Relaxed surfaces of HgCo2As2 (I4/mmm)

Miller indices refer to the conventional cell with roughly a = 3.6 Å, c = 16.4 Å. A slab's termination, or an adsorbate's site, needn't be the most stable one. Unless it was free, the lattice is the bulk crystal's, which may come from another functional.

A (001) slab (4 As, 4 Co and 2 Hg atoms), relaxed in r2SCAN with the first 4 atoms held:
10
Lattice="3.5969 0 0 0 3.5969 0 0 0 27.5616" pbc="T T F"
Co 1.798 0 11.079
Co 0 1.798 11.079
As 0 0 12.474
Hg 1.798 1.798 15.087
Hg 0 0 7.036
As 1.798 1.798 9.683
As 0 0 17.752
Co 1.798 0 19.148
Co 0 1.798 19.148
As 1.798 1.798 20.541
